Relaxed structures: Im-3m W(110) on Fddd TiSi2(010)

11 cells of W(110) on 4 of TiSi2(010), with [1-15] along [30-1]; the film is strained by +4.5% and +0.2% in the plane and −1.6% along its normal. The learned potential PET-MAD placed the film on the substrate, for up to three pairs of terminations. DFT then relaxed up to 6 Å on each side of the interface, with the rest of the substrate held and the rest of the film rigid, and the same atoms of each slab alone.

The strained slab of Im-3m W(110) alone (W66), relaxed in r2SCAN+rVV10:
66
Lattice="7.1659 4.2541 0 -4.7772 8.5082 0 0 0 24" pbc="T T F"
W 0.762 1.3 6.6
W 2.933 3.62 6.6
W 0.111 4.007 6.6
W 5.105 5.941 6.6
W 2.282 6.328 6.6
W -0.541 6.714 6.6
W -3.364 7.101 6.6
W 4.453 8.648 6.6
W 1.631 9.035 6.6
W -1.193 9.422 6.6
W 0.979 11.742 6.6
W 1.847 2.46 8.697
W -0.975 2.847 8.697
W 6.842 4.394 8.697
W 4.019 4.78 8.697
W 1.196 5.167 8.697
W -1.627 5.554 8.697
W 3.368 7.488 8.697
W 0.544 7.874 8.697
W -2.279 8.261 8.697
W 2.716 10.195 8.697
W -0.107 10.582 8.697
W 0.762 1.3 10.914
W 2.933 3.62 10.914
W 0.11 4.007 10.914
W 5.105 5.941 10.914
W 2.282 6.328 10.914
W -0.541 6.714 10.914
W -3.364 7.101 10.914
W 4.453 8.648 10.914
W 1.63 9.035 10.914
W -1.193 9.421 10.914
W 0.979 11.742 10.914
W 1.847 2.46 13.101
W -0.976 2.847 13.101
W 6.841 4.394 13.101
W 4.018 4.781 13.101
W 1.195 5.167 13.101
W -1.627 5.554 13.101
W 3.367 7.488 13.101
W 0.544 7.875 13.101
W -2.279 8.261 13.101
W 2.716 10.195 13.101
W -0.107 10.582 13.101
W 0.764 1.301 15.301
W 2.935 3.621 15.301
W 0.112 4.008 15.301
W 5.107 5.942 15.301
W 2.284 6.329 15.301
W -0.539 6.715 15.301
W -3.362 7.102 15.301
W 4.455 8.649 15.301
W 1.632 9.036 15.301
W -1.191 9.422 15.301
W 0.981 11.743 15.301
W 1.851 2.462 17.404
W -0.972 2.849 17.404
W 6.845 4.396 17.404
W 4.022 4.783 17.404
W 1.199 5.169 17.404
W -1.624 5.556 17.404
W 3.371 7.49 17.404
W 0.548 7.877 17.404
W -2.275 8.263 17.404
W 2.719 10.197 17.404
W -0.104 10.584 17.404
